Relaxed structures: CdInSbTe

In CdInSbTe, every In atom was replaced by Sc, Tl or Bi. Each began in the structure of CdInSbTe, and the atoms and the lattice relaxed within its symmetry.

CdInSbTe (R3m), relaxed in SCAN0 (VASP):
{"group": "R3m", "cell": {"a": 4.579, "c": 22.626}, "sites": [["Cd", "3a", 0, 0, 0.9994], ["In", "3a", 0, 0, 0.5038], ["Sb", "3a", 0, 0, 0.8767], ["Te", "3a", 0, 0, 0.3787]]}

CdInSbTe (R3m), relaxed in LDA (CP2K):
{"group": "R3m", "cell": {"a": 4.562, "c": 22.439}, "sites": [["Cd", "3a", 0, 0, 0.9998], ["In", "3a", 0, 0, 0.5039], ["Sb", "3a", 0, 0, 0.877], ["Te", "3a", 0, 0, 0.3779]]}

CdScSbTe (R3m), relaxed in PBEsol (our DFT code):
{"group": "R3m", "cell": {"a": 4.601, "c": 22.547}, "sites": [["Cd", "3a", 0, 0, 0.0005], ["Sb", "3a", 0, 0, 0.1233], ["Sc", "3a", 0, 0, 0.4965], ["Te", "3a", 0, 0, 0.6211]]}

CdScSbTe (R3m), relaxed in HSE06 (our DFT code):
{"group": "R3m", "cell": {"a": 4.66, "c": 22.735}, "sites": [["Cd", "3a", 0, 0, 0.9993], ["Sb", "3a", 0, 0, 0.8763], ["Sc", "3a", 0, 0, 0.5037], ["Te", "3a", 0, 0, 0.3793]]}

CdScSbTe (R3m), relaxed in LDA (CP2K):
{"group": "R3m", "cell": {"a": 4.567, "c": 22.31}, "sites": [["Cd", "3a", 0, 0, 0.0007], ["Sb", "3a", 0, 0, 0.124], ["Sc", "3a", 0, 0, 0.4961], ["Te", "3a", 0, 0, 0.6206]]}

CdTlSbTe (R3m), relaxed in PBEsol (our DFT code):
{"group": "R3m", "cell": {"a": 4.655, "c": 22.763}, "sites": [["Cd", "3a", 0, 0, 0.001], ["Sb", "3a", 0, 0, 0.8781], ["Te", "3a", 0, 0, 0.3754], ["Tl", "3a", 0, 0, 0.5042]]}

CdTlSbTe (R3m), relaxed in HSE06 (our DFT code):
{"group": "R3m", "cell": {"a": 4.686, "c": 22.963}, "sites": [["Cd", "3a", 0, 0, 0.9993], ["Sb", "3a", 0, 0, 0.1226], ["Te", "3a", 0, 0, 0.6239], ["Tl", "3a", 0, 0, 0.4956]]}

CdTlSbTe (R3m), relaxed in LDA (CP2K):
{"group": "R3m", "cell": {"a": 4.619, "c": 22.604}, "sites": [["Cd", "3a", 0, 0, 0.0006], ["Sb", "3a", 0, 0, 0.8781], ["Te", "3a", 0, 0, 0.3756], ["Tl", "3a", 0, 0, 0.5044]]}

CdBiSbTe (R3m), unstable to distortion according to a learned potential, relaxed in PBEsol (our DFT code):
{"group": "R3m", "cell": {"a": 4.475, "c": 26.439}, "sites": [["Bi", "3a", 0, 0, 0.5003], ["Cd", "3a", 0, 0, 0.9986], ["Sb", "3a", 0, 0, 0.8907], ["Te", "3a", 0, 0, 0.3691]]}

CdBiSbTe (R3m), unstable to distortion according to a learned potential, relaxed in SCAN0 (VASP):
{"group": "R3m", "cell": {"a": 4.451, "c": 26.831}, "sites": [["Bi", "3a", 0, 0, 0.5012], ["Cd", "3a", 0, 0, 0.9983], ["Sb", "3a", 0, 0, 0.8906], ["Te", "3a", 0, 0, 0.3685]]}

CdBiSbTe (R3m), unstable to distortion according to a learned potential, relaxed in HSE06 (our DFT code):
{"group": "R3m", "cell": {"a": 4.494, "c": 27.172}, "sites": [["Bi", "3a", 0, 0, 0.4984], ["Cd", "3a", 0, 0, 0.0014], ["Sb", "3a", 0, 0, 0.1095], ["Te", "3a", 0, 0, 0.6321]]}

CdBiSbTe (R3m), unstable to distortion according to a learned potential, relaxed in LDA (CP2K):
{"group": "R3m", "cell": {"a": 4.437, "c": 26.381}, "sites": [["Bi", "3a", 0, 0, 0.5006], ["Cd", "3a", 0, 0, 0.9981], ["Sb", "3a", 0, 0, 0.8908], ["Te", "3a", 0, 0, 0.3691]]}

CdBiSbTe (R3m), held on the lattice of CdInSbTe, relaxed in r2SCAN (our DFT code):
{"group": "R3m", "cell": {"a": 4.632, "c": 22.795}, "sites": [["Bi", "3a", 0, 0, 0.5001], ["Cd", "3a", 0, 0, 0.0068], ["Sb", "3a", 0, 0, 0.8874], ["Te", "3a", 0, 0, 0.3643]]}

CdBiSbTe (R3m), held on the lattice of CdInSbTe, relaxed in PBEsol (our DFT code):
{"group": "R3m", "cell": {"a": 4.598, "c": 22.591}, "sites": [["Bi", "3a", 0, 0, 0.4996], ["Cd", "3a", 0, 0, 0.0076], ["Sb", "3a", 0, 0, 0.8879], ["Te", "3a", 0, 0, 0.3635]]}

CdBiSbTe (R3m), held on the lattice of CdInSbTe, relaxed in HSE06 (our DFT code):
{"group": "R3m", "cell": {"a": 4.631, "c": 22.79}, "sites": [["Bi", "3a", 0, 0, 0.4998], ["Cd", "3a", 0, 0, 0.9932], ["Sb", "3a", 0, 0, 0.1128], ["Te", "3a", 0, 0, 0.6356]]}

CdBiSbTe (R3m), held on the lattice of CdInSbTe, relaxed in LDA (CP2K):
{"group": "R3m", "cell": {"a": 4.562, "c": 22.433}, "sites": [["Bi", "3a", 0, 0, 0.5001], ["Cd", "3a", 0, 0, 0.0068], ["Sb", "3a", 0, 0, 0.8875], ["Te", "3a", 0, 0, 0.3642]]}
